Relaxed structures from a DFT study of one Na atom on free-standing monolayer 1H-WSe2 with a vacancy of one W and three of its Se neighbours (cut from the upper face)

They can include metastable forms and reference structures, such as a clean host or a free molecule. Learned potentials proposed many of the starting structures, and made any amorphous part.

A slab (NaSe51W26, net moment 1 μB), relaxed in r2SCAN+rVV10:
78
Lattice="14.8463 8.5715 0 -14.8463 8.5715 0 0 0 17" pbc="T T F"
Se 1.685 4.831 6.413
Se -1.67 4.856 6.387
Se 9.848 7.59 6.415
Se 11.608 10.439 6.443
Se 0.045 1.86 6.464
Se -4.95 4.723 6.538
Se 4.933 4.727 6.508
Se -9.94 7.571 6.536
Se -3.322 7.63 6.516
Se 3.315 7.646 6.516
Se 6.586 7.616 6.523
Se 0.005 7.684 6.483
Se -11.601 10.353 6.516
Se -8.284 10.441 6.53
Se -4.971 10.456 6.523
Se -1.648 10.503 6.52
Se 1.66 10.513 6.529
Se 8.275 10.475 6.545
Se -6.626 13.301 6.509
Se -3.295 13.297 6.465
Se 0.061 13.392 6.513
Se -6.615 7.588 6.552
Se 4.966 10.496 6.551
Se 6.592 13.326 6.584
Se 3.298 13.383 6.552
Se -1.333 16.302 6.92
W -1.509 2.97 7.96
W 1.553 2.959 8.018
W 11.515 8.416 8.023
W 0.002 5.734 8.096
W -1.704 14.245 8.114
W -4.941 14.281 8.138
W 4.897 2.827 8.172
W -6.578 5.689 8.225
W -3.277 5.702 8.164
W 3.288 5.717 8.161
W 6.577 5.699 8.173
W -11.554 8.473 8.238
W -8.277 8.544 8.205
W 8.27 8.542 8.179
W -4.96 8.562 8.199
W -1.657 8.586 8.167
W 1.656 8.593 8.175
W 4.953 8.576 8.2
W -6.624 11.402 8.185
W -3.321 11.429 8.185
W 3.306 11.449 8.208
W 6.625 11.41 8.227
W 9.986 11.371 8.169
W -0.003 11.459 8.188
W 1.656 14.298 8.236
W 4.925 14.295 8.244
Se -13.644 7.879 9.271
Se -2.97 1.742 9.69
Se 3.102 1.913 9.778
Se -4.883 4.699 9.848
Se -1.574 4.72 9.778
Se 4.919 4.737 9.833
Se 1.582 4.757 9.789
Se -3.286 7.602 9.841
Se -0.004 7.613 9.806
Se 3.289 7.611 9.844
Se 6.612 7.601 9.847
Se 9.964 7.589 9.818
Se -8.298 10.471 9.849
Se -1.655 10.485 9.842
Se -6.598 13.331 9.819
Se -3.319 13.365 9.835
Se -9.933 7.641 9.913
Se -6.6 7.607 9.875
Se 8.332 10.44 9.853
Se -4.965 10.474 9.857
Se 1.636 10.49 9.852
Se 4.956 10.471 9.879
Se 3.243 13.347 9.9
Se 6.61 13.318 9.892
Se -0.077 13.412 9.852
Na -0.016 1.748 10.613

A slab (NaSe51W26, net moment 1 μB), relaxed in r2SCAN+rVV10:
78
Lattice="14.8463 8.5715 0 -14.8463 8.5715 0 0 0 17" pbc="T T F"
Se -3.237 1.891 6.444
Se -1.651 4.84 6.415
Se 9.804 7.61 6.387
Se -3.343 13.288 6.413
Se 8.191 4.745 6.483
Se -4.936 4.759 6.545
Se 1.681 4.796 6.465
Se 4.924 4.767 6.52
Se -3.305 7.652 6.524
Se 0.012 7.68 6.51
Se 3.303 7.668 6.524
Se 6.575 7.653 6.517
Se -11.57 10.413 6.514
Se -8.277 10.468 6.53
Se -4.966 10.469 6.516
Se -1.629 10.528 6.51
Se 1.66 10.546 6.531
Se 8.279 10.517 6.539
Se 3.318 13.414 6.538
Se 0.079 13.464 6.518
Se -1.591 16.194 6.464
Se -8.247 4.791 6.586
Se -9.943 7.614 6.553
Se -6.609 7.615 6.552
Se 4.965 10.526 6.553
Se 0.059 1.596 6.917
W -1.532 2.984 8.024
W 11.518 8.413 7.961
W -1.79 14.339 8.019
W 1.653 2.945 8.114
W 0.005 5.73 8.139
W 9.88 5.723 8.096
W -4.857 2.829 8.17
W 4.919 2.864 8.188
W -6.57 5.72 8.228
W -3.265 5.73 8.18
W 6.579 5.734 8.167
W -9.918 5.75 8.246
W 3.285 5.752 8.185
W -11.556 8.578 8.238
W -8.264 8.575 8.208
W -4.952 8.585 8.2
W -1.649 8.618 8.174
W 1.658 8.627 8.187
W 4.949 8.606 8.2
W 8.268 8.579 8.164
W -6.616 11.432 8.175
W 6.628 11.444 8.226
W -3.31 11.457 8.162
W -0.002 11.509 8.174
W 3.307 11.488 8.207
W 1.732 14.362 8.241
Se -13.647 7.897 9.275
Se 11.853 10.293 9.69
Se -1.591 4.74 9.819
Se 1.609 4.783 9.836
Se 4.937 4.782 9.842
Se 8.249 4.788 9.806
Se -3.279 7.637 9.848
Se 0 7.64 9.82
Se 6.618 7.636 9.841
Se 9.969 7.594 9.779
Se -4.949 10.509 9.845
Se -1.645 10.534 9.834
Se 8.334 10.47 9.849
Se -3.331 13.415 9.79
Se -0.108 13.521 9.779
Se 3.19 1.952 9.853
Se -4.877 4.727 9.854
Se -8.23 4.779 9.894
Se -6.592 7.636 9.88
Se -9.938 7.681 9.902
Se 3.291 7.654 9.858
Se -8.269 10.502 9.853
Se 1.627 10.542 9.851
Se 4.957 10.504 9.876
Se 3.262 13.373 9.915
Na 13.318 7.73 10.613

A slab (NaSe51W26, net moment 1 μB), relaxed in r2SCAN+rVV10:
78
Lattice="14.8463 8.5715 0 -14.8463 8.5715 0 0 0 17" pbc="T T F"
Na -13.462 7.87 6.363
Se -3.27 1.892 7.135
Se -1.677 4.846 7.1
Se 1.684 4.827 7.12
Se 9.844 7.599 7.13
Se 0.041 1.855 7.199
Se 4.927 4.72 7.226
Se -3.319 7.636 7.228
Se 3.311 7.643 7.232
Se 6.58 7.615 7.236
Se 0.002 7.68 7.196
Se -11.618 10.333 7.248
Se -8.278 10.44 7.241
Se -4.967 10.461 7.241
Se -1.642 10.514 7.234
Se 1.661 10.515 7.241
Se -6.626 13.307 7.226
Se -3.3 13.301 7.175
Se 0.077 13.424 7.235
Se -4.955 4.735 7.25
Se -9.929 7.562 7.265
Se -6.612 7.594 7.27
Se 4.963 10.494 7.267
Se 8.262 10.476 7.255
Se 6.599 13.325 7.301
Se 3.321 13.387 7.271
Se -1.38 16.286 7.597
W -1.552 2.958 8.678
W 1.546 2.973 8.736
W 11.5 8.473 8.732
W 0 5.722 8.806
W -1.715 14.249 8.825
W -6.577 5.694 8.942
W -3.274 5.706 8.875
W 3.276 5.711 8.876
W 6.572 5.7 8.886
W 8.264 8.544 8.891
W -8.27 8.552 8.926
W -4.954 8.565 8.915
W -1.656 8.592 8.878
W 1.653 8.594 8.887
W 4.951 8.574 8.915
W -9.943 11.387 8.888
W -6.624 11.406 8.9
W -3.317 11.44 8.899
W 3.303 11.447 8.923
W 6.623 11.41 8.943
W 9.971 11.378 8.878
W 0.007 11.474 8.9
W -4.937 14.29 8.852
W -9.904 5.717 8.968
W -11.565 8.431 8.981
W 1.69 14.339 8.959
Se -13.612 7.874 10.111
Se -2.996 1.774 10.409
Se 3.097 1.92 10.482
Se -1.579 4.705 10.485
Se 1.572 4.743 10.511
Se 4.914 4.73 10.544
Se 8.249 4.767 10.531
Se -0.007 7.605 10.515
Se 9.969 7.606 10.524
Se -4.88 4.704 10.561
Se -9.914 7.635 10.637
Se -6.592 7.611 10.593
Se -3.28 7.604 10.555
Se 3.283 7.607 10.558
Se 6.608 7.6 10.563
Se 8.327 10.441 10.568
Se -8.295 10.476 10.57
Se -4.96 10.48 10.571
Se -1.646 10.495 10.552
Se 1.632 10.492 10.566
Se 4.952 10.468 10.595
Se 3.255 13.344 10.617
Se 6.623 13.313 10.616
Se -3.318 13.376 10.553
Se -0.069 13.433 10.561

A slab (NaSe51W26, net moment 1 μB), relaxed in r2SCAN+rVV10:
78
Lattice="14.8463 8.5715 0 -14.8463 8.5715 0 0 0 17" pbc="T T F"
Na 13.293 9.278 5.791
Se -3.248 1.89 7.749
Se 1.698 4.825 7.721
Se -1.661 4.859 7.684
Se 9.833 7.585 7.711
Se 0.076 1.846 7.806
Se -4.952 4.738 7.837
Se 4.941 4.734 7.818
Se -9.934 7.585 7.842
Se -3.314 7.632 7.824
Se 3.318 7.647 7.824
Se 6.583 7.62 7.829
Se 0.013 7.682 7.791
Se -11.575 10.379 7.815
Se -8.265 10.443 7.834
Se -4.962 10.456 7.834
Se -1.641 10.503 7.828
Se 1.666 10.512 7.835
Se 8.261 10.479 7.839
Se -6.624 13.301 7.818
Se -3.3 13.291 7.771
Se 0.066 13.387 7.814
Se -6.608 7.595 7.855
Se 4.963 10.498 7.854
Se 6.591 13.335 7.886
Se 3.301 13.387 7.853
Se -1.379 16.262 8.173
W -1.501 2.986 9.267
W 1.592 2.965 9.34
W 11.493 8.42 9.32
W 0.008 5.726 9.4
W -1.704 14.229 9.419
W -4.942 14.284 9.444
W -9.922 5.732 9.543
W -6.576 5.697 9.526
W -3.266 5.696 9.465
W 3.29 5.721 9.469
W 6.583 5.704 9.48
W -11.557 8.502 9.533
W -8.266 8.549 9.511
W 8.271 8.548 9.48
W -4.954 8.561 9.507
W -1.649 8.585 9.474
W 1.662 8.594 9.483
W 4.954 8.581 9.506
W -9.927 11.401 9.479
W -6.614 11.404 9.495
W -3.314 11.432 9.493
W 6.622 11.415 9.527
W 9.965 11.382 9.463
W 0.006 11.461 9.492
W 3.309 11.453 9.512
W 1.659 14.313 9.533
Se -13.679 7.916 10.49
Se -2.976 1.76 10.967
Se 3.127 1.929 11.086
Se -4.88 4.699 11.147
Se -1.564 4.704 11.087
Se 1.589 4.749 11.102
Se 4.927 4.74 11.14
Se -3.278 7.595 11.145
Se 0.003 7.605 11.112
Se 9.966 7.597 11.123
Se -1.645 10.485 11.149
Se -6.594 13.334 11.128
Se -3.318 13.369 11.144
Se -8.237 4.755 11.192
Se -6.595 7.607 11.183
Se 3.293 7.613 11.154
Se 6.615 7.609 11.153
Se -9.941 7.653 11.209
Se 8.33 10.448 11.154
Se -8.284 10.472 11.161
Se -4.955 10.473 11.166
Se 1.641 10.493 11.159
Se 4.957 10.478 11.185
Se -0.067 13.42 11.154
Se 3.243 13.36 11.199

A slab (NaSe51W26, net moment 1 μB), relaxed in r2SCAN+rVV10:
78
Lattice="14.8463 8.5715 0 -14.8463 8.5715 0 0 0 17" pbc="T T F"
Na -1.383 1.001 5.79
Se -1.655 4.836 7.712
Se 9.804 7.582 7.685
Se 11.584 10.441 7.749
Se -3.333 13.258 7.72
Se 4.927 4.742 7.829
Se -4.947 4.75 7.842
Se 1.684 4.785 7.771
Se -3.31 7.633 7.831
Se 3.308 7.642 7.835
Se 6.577 7.627 7.826
Se 0.013 7.659 7.819
Se -11.563 10.392 7.816
Se -8.273 10.445 7.837
Se -4.967 10.446 7.825
Se -1.631 10.498 7.819
Se 1.667 10.509 7.835
Se 8.265 10.492 7.838
Se -6.65 13.292 7.792
Se 0.069 13.407 7.815
Se 3.31 13.383 7.843
Se -1.568 16.153 7.798
Se -8.255 4.769 7.889
Se -9.944 7.591 7.855
Se -6.612 7.596 7.856
Se 4.963 10.498 7.857
Se 0.071 1.635 8.173
W -1.547 2.98 9.321
W 11.508 8.379 9.266
W -1.776 14.284 9.336
W 1.668 2.934 9.42
W 0.002 5.71 9.444
W -4.958 14.274 9.399
W -4.876 2.822 9.464
W -6.577 5.701 9.53
W -3.269 5.706 9.481
W 3.287 5.727 9.495
W 6.584 5.708 9.475
W -11.568 8.549 9.534
W -8.266 8.552 9.514
W -4.957 8.563 9.508
W -1.651 8.591 9.482
W 1.661 8.599 9.496
W 4.953 8.583 9.509
W 8.277 8.553 9.466
W -9.925 11.408 9.493
W -6.614 11.408 9.485
W -3.312 11.435 9.47
W 6.623 11.419 9.528
W 0.007 11.47 9.479
W 3.307 11.457 9.512
W 1.703 14.331 9.532
W 4.919 14.299 9.545
Se 1.145 16.463 10.485
Se 11.833 10.269 10.967
Se -1.598 4.714 11.124
Se 1.606 4.762 11.145
Se 8.26 4.768 11.113
Se -0.001 7.615 11.129
Se 6.628 7.614 11.147
Se 9.989 7.575 11.087
Se 8.335 10.449 11.148
Se -1.644 10.508 11.141
Se -3.321 13.395 11.101
Se -0.11 13.474 11.084
Se 3.187 1.919 11.154
Se -4.885 4.705 11.155
Se -8.239 4.757 11.194
Se 4.94 4.754 11.15
Se -6.598 7.612 11.187
Se -3.284 7.61 11.154
Se 3.296 7.627 11.168
Se -9.951 7.656 11.202
Se -8.269 10.476 11.161
Se -4.949 10.487 11.155
Se 1.632 10.512 11.162
Se 4.958 10.481 11.185
Se 3.244 13.356 11.21

A slab (NaSe51W26, net moment 1 μB), relaxed in r2SCAN+rVV10:
78
Lattice="14.8463 8.5715 0 -14.8463 8.5715 0 0 0 17" pbc="T T F"
Se -13.163 7.6 6.742
Se -3.275 1.891 6.803
Se -1.671 4.871 6.792
Se 1.665 4.888 6.776
Se -9.766 7.571 6.752
Se 9.795 7.583 6.795
Se -11.588 10.448 6.804
Se 3.404 13.244 6.754
Se -3.395 13.26 6.782
Se 0.004 13.378 6.805
Se -8.164 4.712 6.891
Se -4.917 4.737 6.916
Se 4.91 4.741 6.917
Se 8.174 4.726 6.914
Se -6.564 7.606 6.923
Se 6.563 7.601 6.93
Se -3.302 7.659 6.93
Se -0.007 7.704 6.912
Se 3.295 7.661 6.93
Se -8.295 10.472 6.913
Se -4.987 10.46 6.931
Se -1.652 10.52 6.918
Se 1.63 10.518 6.913
Se 4.977 10.453 6.923
Se 8.285 10.459 6.916
Se 0.013 1.787 7.008
Se -1.532 16.244 7.026
W -11.481 8.377 8.314
W 1.845 14.322 8.318
W -1.578 2.984 8.371
W 1.544 3.021 8.364
W 11.474 8.448 8.375
W -1.835 14.293 8.372
W -4.865 2.808 8.547
W 4.849 2.81 8.539
W -9.873 5.7 8.477
W -0.002 5.735 8.512
W 9.88 5.706 8.515
W -0.009 11.536 8.541
W -6.558 5.694 8.58
W -3.269 5.724 8.569
W 3.259 5.724 8.569
W 6.547 5.694 8.59
W -8.27 8.543 8.552
W 8.255 8.54 8.57
W -4.954 8.574 8.606
W -1.658 8.625 8.59
W 1.647 8.625 8.588
W 4.945 8.574 8.606
W -6.647 11.403 8.589
W 6.636 11.403 8.58
W -3.329 11.458 8.571
W 3.314 11.46 8.552
Na -14.743 8.52 9.574
Se -11.891 10.246 10.033
Se 0.031 13.734 10.04
Se -2.988 1.729 10.088
Se -4.889 4.708 10.23
Se -1.59 4.723 10.189
Se 1.582 4.729 10.199
Se 4.871 4.701 10.233
Se -8.247 4.761 10.207
Se 8.234 4.759 10.223
Se -9.983 7.571 10.161
Se -6.621 7.604 10.246
Se -0.005 7.632 10.222
Se 9.961 7.588 10.192
Se -8.349 10.445 10.225
Se 4.95 10.502 10.247
Se 8.324 10.451 10.231
Se -1.637 10.571 10.234
Se 1.627 10.576 10.225
Se -3.303 13.407 10.201
Se 3.299 13.429 10.161
Se -3.286 7.624 10.257
Se 3.275 7.626 10.255
Se 6.601 7.604 10.258
Se -4.969 10.492 10.257
